Relaxed surfaces of SrMg2N2 (P-3m1)

Miller indices refer to the conventional cell with roughly a = 3.6 Å, c = 6.3 Å. A slab's termination, or an adsorbate's site, needn't be the most stable one. Unless it was free, the lattice is the bulk crystal's, which may come from another functional.

A (01-11) slab (12 Mg, 12 N and 6 Sr atoms), relaxed in r2SCAN+rVV10:
30
Lattice="3.6029 0 0 -1.8014 7.0568 0 0 0 31.0585" pbc="T T F"
Mg 1.801 3.985 7.903
Sr 0 0.074 8.356
N 0 4.927 8.394
N 1.801 2.026 8.801
Mg 0 2.957 9.474
Mg 0 5.442 10.47
N 1.801 6.395 11.146
Sr 1.801 1.34 11.349
N 0 3.445 11.521
Mg 1.801 4.397 12.157
Mg 1.801 6.795 13.302
N 1.801 0.701 13.979
Sr 0 2.768 14.123
N 1.801 4.817 14.278
Mg 0 5.774 14.967
Mg 1.801 1.124 16.091
N 0 2.081 16.781
Sr 1.801 4.13 16.936
N 0 6.197 17.079
Mg 0 0.103 17.756
Mg 0 2.501 18.902
N 1.801 3.453 19.538
Sr 0 5.558 19.709
N 0 0.503 19.913
Mg 1.801 1.456 20.588
Mg 1.801 3.941 21.585
N 0 4.872 22.257
N 1.801 1.971 22.664
Sr 1.801 6.824 22.703
Mg 0 2.913 23.156

A (0001) slab (4 Mg, 4 N and 2 Sr atoms), relaxed in r2SCAN+rVV10:
10
Lattice="3.6029 0 0 -1.8014 3.1202 0 0 0 26.4024" pbc="T T F"
Mg 0 2.08 7.691
N 1.801 1.04 8.281
Sr 0 0 10.035
N 0 2.08 11.811
Mg 1.801 1.04 12.372
Mg 0 2.08 14.03
N 1.801 1.04 14.592
Sr 0 0 16.368
N 0 2.08 18.122
Mg 1.801 1.04 18.712

A (01-12) slab (24 Mg, 24 N and 12 Sr atoms), relaxed in r2SCAN+rVV10:
60
Lattice="7.2058 0 0 0 8.8885 0 0 0 28.7314" pbc="T T F"
Sr 0 8.285 7.698
Mg 0 5.404 8.11
Mg 3.603 5.913 8.107
N 1.674 6.637 8.311
N 5.532 6.637 8.311
N 3.603 4.223 9.6
N 0 4.072 9.666
Sr 1.849 2.226 9.814
Sr 5.357 2.226 9.814
Mg 1.805 5.271 9.946
Mg 5.401 5.271 9.946
Mg 1.908 7.962 10.014
Mg 5.297 7.962 10.014
N 0 0.173 10.209
N 3.603 0.21 10.473
N 1.809 6.408 11.699
N 5.397 6.408 11.699
Mg 0 7.483 11.914
Mg 3.603 7.525 12.027
Mg 0 1.253 12.201
Sr 0 4.323 12.232
Sr 3.603 4.368 12.226
Mg 3.603 1.281 12.279
N 1.79 2.387 12.627
N 5.416 2.387 12.627
N 0 8.59 13.782
N 3.603 8.596 13.866
Mg 1.787 0.818 14.153
Mg 5.418 0.818 14.153
Sr 1.78 6.572 14.366
Sr 5.426 6.572 14.366
Mg 1.787 3.437 14.578
Mg 5.418 3.437 14.578
N 3.603 4.547 14.865
N 0 4.554 14.949
N 1.79 1.868 16.105
N 5.416 1.868 16.105
Mg 0 3.002 16.53
Mg 3.603 2.974 16.452
Sr 0 8.82 16.499
Sr 3.603 8.776 16.506
Mg 3.603 5.618 16.704
Mg 0 5.661 16.817
N 1.809 6.736 17.033
N 5.397 6.736 17.033
N 3.603 4.045 18.258
N 0 4.082 18.522
Mg 1.908 5.182 18.718
Mg 5.297 5.182 18.718
Mg 1.805 7.873 18.786
Mg 5.401 7.873 18.786
Sr 1.849 2.029 18.917
Sr 5.357 2.029 18.917
N 3.603 0.032 19.131
N 0 0.183 19.066
N 1.674 6.507 20.42
N 5.532 6.507 20.42
Mg 3.603 7.231 20.624
Mg 0 7.739 20.621
Sr 0 4.859 21.034
